Relaxed point defects in V3C2 (Cmcm)

Each is one defect in a periodic cell, named by the atoms that it adds and removes. Nearby atoms may have rearranged, and its site needn't be the most stable one. Unless it was free, the lattice is the bulk crystal's, which may come from another functional.

Cu in place of one V atom (C32CuV47), relaxed in PBEsol:
80
Lattice="-4.35 4.6486 7.0554 -4.35 4.6486 -7.0554 -2.9 -9.2971 0" pbc="T T T"
Cu -7.251 -3.338 -6.495
V -7.251 -0.884 -5.282
C -4.35 2.428 -5.31
V -5.821 3.804 -5.304
C -5.781 -2.206 -5.06
V -4.356 -3.343 -4.022
V -5.805 1.299 -4.035
V -7.26 -3.3 -3.931
C -5.804 -4.648 -3.533
C -7.252 -0.005 -3.536
C -4.345 0.011 -3.533
C -5.807 4.634 -3.53
V -8.714 -1.285 -2.999
V -5.787 -1.282 -3.008
V -2.896 -1.294 -3.03
V -7.259 3.35 -3.026
V -4.347 3.351 -3.04
V -5.789 -3.814 -1.767
V -2.897 -3.823 -1.775
C -7.251 -2.431 -1.787
C -4.344 -2.416 -1.777
V -7.256 0.833 -1.766
V -4.343 0.834 -1.766
V -1.423 0.834 -1.753
C -8.702 2.22 -1.754
C -5.801 2.223 -1.758
C -2.896 2.223 -1.775
V -5.81 5.471 -1.764
C -7.254 6.882 -1.745
V -4.353 -5.946 -0.567
V -8.682 -1.319 -0.488
V -5.796 -1.297 -0.493
V -2.919 -1.317 -0.506
V -7.253 3.345 -0.501
V -4.347 3.345 -0.509
V -8.7 8.014 -0.483
C -5.784 -4.669 -0.011
C -2.9 -4.684 -0.003
C -10.14 0.011 0.009
C -7.249 0.007 0
C -4.347 0.005 0.002
C -1.462 0.009 0.009
C -8.714 4.636 -0.015
C -5.801 4.644 -0.003
V -7.239 -3.355 0.471
V -4.34 -3.369 0.494
V -1.461 -3.365 0.495
V -8.696 1.298 0.49
V -5.798 1.302 0.495
V -2.901 1.293 0.495
V -7.26 5.945 0.48
C -8.699 -2.233 1.736
C -2.9 -2.243 1.736
V -5.788 -5.485 1.769
C -5.799 -2.242 1.759
V -10.137 -0.838 1.752
V -7.241 -0.836 1.755
V -4.352 -0.841 1.76
C -7.25 2.428 1.762
C -4.349 2.427 1.769
V -8.712 3.815 1.765
V -5.8 3.824 1.761
C -4.37 -6.855 1.998
V -4.349 -3.355 3.027
V -7.249 -3.343 3.024
V -5.795 1.306 3.028
V -2.893 1.299 3.026
V -7.247 5.955 3.032
C -5.805 -4.642 3.535
C -7.242 0.009 3.511
C -4.348 0.002 3.521
C -5.799 4.656 3.533
V -8.698 -1.289 4
V -5.798 -1.296 3.998
V -4.355 3.346 4.016
C -7.252 -2.407 5.066
V -5.827 -3.811 5.307
V -4.351 0.842 5.284
C -5.802 2.233 5.282
V -5.797 -1.29 6.488

Cu in place of one C atom (C31CuV48), relaxed in PBEsol:
80
Lattice="-4.35 4.6486 7.0554 -4.35 4.6486 -7.0554 -2.9 -9.2971 0" pbc="T T T"
V -5.701 1.279 -6.669
C -5.814 -2.214 -5.292
V -7.249 -0.771 -5.292
C -4.369 2.422 -5.292
V -5.698 3.98 -5.292
V -7.237 -3.323 -4.008
V -5.701 1.279 -3.914
C -5.796 -4.65 -3.533
C -7.249 0.026 -3.521
C -4.316 -0.03 -3.525
C -5.794 4.67 -3.494
V -4.354 -5.954 -3.037
V -8.693 -1.307 -3.036
V -5.805 -1.313 -3.03
V -4.354 3.352 -3.027
V -7.243 3.371 -2.943
V -5.819 -3.832 -1.774
V -2.906 -3.828 -1.768
C -7.252 -2.411 -1.803
C -4.358 -2.431 -1.756
V -7.256 0.821 -1.759
V -4.327 0.835 -1.769
V -1.446 0.843 -1.781
C -8.708 2.217 -1.772
C -5.796 2.215 -1.782
C -2.893 2.24 -1.752
C -7.243 6.889 -1.776
V -5.796 5.492 -1.746
V -2.893 -1.277 -0.585
V -4.343 -5.956 -0.492
V -8.704 -1.306 -0.491
V -5.796 -1.302 -0.51
V -7.242 3.339 -0.482
V -4.36 3.336 -0.5
C -5.836 -4.68 -0.007
C -2.899 -4.623 -0.007
C -10.146 -0.002 0.006
C -7.258 -0.011 0
C -4.35 0.008 -0.031
C -1.444 0.022 -0.034
C -8.666 4.618 -0.003
C -5.801 4.641 0.011
V -4.453 -3.37 0.382
V -2.887 -7.971 0.48
V -7.258 -3.359 0.521
V -8.702 1.292 0.498
V -5.813 1.299 0.472
V -2.896 1.299 0.487
V -7.241 5.944 0.518
C -4.34 -6.864 1.764
V -5.817 -5.501 1.764
Cu -2.903 -2.322 1.764
C -8.7 -2.22 1.764
C -5.784 -2.229 1.764
V -10.153 -0.831 1.764
V -7.248 -0.832 1.764
V -4.454 -0.673 1.764
C -7.247 2.398 1.764
C -4.348 2.393 1.764
V -8.687 3.801 1.764
V -5.797 3.791 1.764
V -7.258 -3.359 3.007
V -8.702 1.292 3.03
V -2.896 1.299 3.04
V -7.241 5.944 3.01
V -4.453 -3.37 3.146
V -5.813 1.299 3.055
C -5.836 -4.68 3.535
C -7.258 -0.011 3.528
C -5.801 4.641 3.517
C -4.35 0.008 3.559
V -5.796 -1.302 4.037
V -7.242 3.339 4.01
V -4.36 3.336 4.028
V -5.819 -3.832 5.302
C -7.252 -2.411 5.33
V -4.327 0.835 5.296
C -5.796 2.215 5.31
V -5.805 -1.313 6.558
V -4.354 3.352 6.555
